Relaxed surfaces of SrCdHf2O6 (R-3)

Miller indices refer to the conventional cell with roughly a = 5.6 Å, c = 30.9 Å. A slab's termination, or an adsorbate's site, needn't be the most stable one. Unless it was free, the lattice is the bulk crystal's, which may come from another functional.

A (0001) slab with F added as an adsorbate (2 Cd, 1 F, 4 Hf, 12 O and 2 Sr atoms, net moment 1 μB), relaxed in r2SCAN with the first 11 atoms held:
21
Lattice="5.5888 0 0 -2.7944 4.8401 0 0 0 24.825" pbc="T T F"
Cd 0 0 6.886
O 0.995 1.803 7.348
O -1.73 3.077 7.348
O 0.736 4.8 7.348
Hf 2.794 1.613 8.317
Hf 0 3.227 8.58
O 2.225 0.058 9.645
O 4.426 1.898 9.645
O 1.732 2.884 9.645
Sr 0 0 10.63
Sr 2.794 1.613 11.695
O 0.423 1.737 12.585
O 1.258 4.535 12.623
O -1.79 3.594 12.742
Hf -0.056 3.422 13.784
O 1.969 0.878 13.942
Hf -0.051 0.125 14.015
O -0.686 1.763 14.966
O 1.501 3.721 15.114
Cd 2.864 2.093 15.484
F -1.503 4.087 15.495

A (0001) slab with F added as an adsorbate (2 Cd, 1 F, 4 Hf, 12 O and 2 Sr atoms, net moment 1 μB), relaxed in r2SCAN with the first 11 atoms held:
21
Lattice="5.5888 0 0 -2.7944 4.8401 0 0 0 24.825" pbc="T T F"
Cd 0 0 6.886
O 0.995 1.803 7.348
O -1.73 3.077 7.348
O 0.736 4.8 7.348
Hf 2.794 1.613 8.317
Hf 0 3.227 8.58
O 2.225 0.058 9.645
O 4.426 1.898 9.645
O 1.732 2.884 9.645
Sr 0 0 10.63
Sr 2.794 1.613 11.695
O -1.621 3.656 12.531
O 0.463 1.468 12.566
O 1.294 4.475 12.63
Hf -0.017 3.169 13.573
Hf 0.163 0.016 14.086
O 1.987 3.039 14.169
O -0.694 4.829 14.738
O -0.613 1.7 14.945
Cd 2.939 1.735 15.66
F 2.856 3.87 16.198

A (0001) slab with F added as an adsorbate (2 Cd, 1 F, 4 Hf, 12 O and 2 Sr atoms, net moment 1 μB), relaxed in r2SCAN with the first 11 atoms held:
21
Lattice="5.5888 0 0 -2.7944 4.8401 0 0 0 24.825" pbc="T T F"
Cd 0 0 6.886
O 0.995 1.803 7.348
O -1.73 3.077 7.348
O 0.736 4.8 7.348
Hf 2.794 1.613 8.317
Hf 0 3.227 8.58
O 2.225 0.058 9.645
O 4.426 1.898 9.645
O 1.732 2.884 9.645
Sr 0 0 10.63
Sr 2.794 1.613 11.695
O -1.694 3.602 12.608
O 1.206 4.512 12.605
O 0.499 1.543 12.673
Hf 0.049 3.277 13.699
Hf -2.738 4.75 13.981
O -0.834 1.631 14.773
O 1.779 3.283 14.884
O -0.945 4.677 14.902
Cd 2.704 1.594 15.853
F 4.401 1.442 17.034

A (0001) slab (2 Cd, 4 Hf, 12 O and 2 Sr atoms), relaxed in r2SCAN with the first 11 atoms held:
20
Lattice="5.5888 0 0 -2.7944 4.8401 0 0 0 24.825" pbc="T T F"
Cd 0 0 6.886
O 0.995 1.803 7.348
O -1.73 3.077 7.348
O 0.736 4.8 7.348
Hf 2.794 1.613 8.317
Hf 0 3.227 8.58
O 2.225 0.058 9.645
O 4.426 1.898 9.645
O 1.732 2.884 9.645
Sr 0 0 10.63
Sr 2.794 1.613 11.695
O 0.571 1.559 12.679
O -1.732 3.572 12.68
O 1.165 4.56 12.679
Hf 0.001 3.229 13.744
Hf 0.001 0.002 14.006
O -0.735 1.656 14.975
O 1.731 3.379 14.975
O -0.992 4.656 14.972
Cd 2.795 1.617 15.442

A (0001) slab (2 Cd, 4 Hf, 12 O and 2 Sr atoms), relaxed in HSE06+D4 with the first 11 atoms held:
20
Lattice="5.5888 0 0 -2.7944 4.8401 0 0 0 24.825" pbc="T T F"
Cd 0 0 6.886
O 0.995 1.803 7.348
O -1.73 3.077 7.348
O 0.736 4.8 7.348
Hf 2.794 1.613 8.317
Hf 0 3.227 8.58
O 2.225 0.058 9.645
O 4.426 1.898 9.645
O 1.732 2.884 9.645
Sr 0 0 10.63
Sr 2.794 1.613 11.695
O 0.576 1.553 12.668
O -1.737 3.565 12.668
O 1.161 4.562 12.668
Hf 0 3.227 13.725
Hf 0 0 13.986
O -0.745 1.654 14.944
O 1.735 3.368 14.944
O -0.989 4.659 14.944
Cd 2.794 1.613 15.414

A (0001) slab with F added as an adsorbate (2 Cd, 1 F, 4 Hf, 12 O and 2 Sr atoms, net moment 1 μB), relaxed in HSE06+D4 with the first 11 atoms held:
21
Lattice="5.5888 0 0 -2.7944 4.8401 0 0 0 24.825" pbc="T T F"
Cd 0 0 6.886
O 0.995 1.803 7.348
O -1.73 3.077 7.348
O 0.736 4.8 7.348
Hf 2.794 1.613 8.317
Hf 0 3.227 8.58
O 2.225 0.058 9.645
O 4.426 1.898 9.645
O 1.732 2.884 9.645
Sr 0 0 10.63
Sr 2.794 1.613 11.695
O 0.438 1.732 12.577
O 1.246 4.544 12.615
O -1.801 3.592 12.739
Hf -0.061 3.411 13.76
O 1.94 0.898 13.91
Hf -0.061 0.122 13.997
O -0.712 1.763 14.932
O 1.495 3.713 15.088
Cd 2.854 2.095 15.453
F -1.501 4.1 15.473
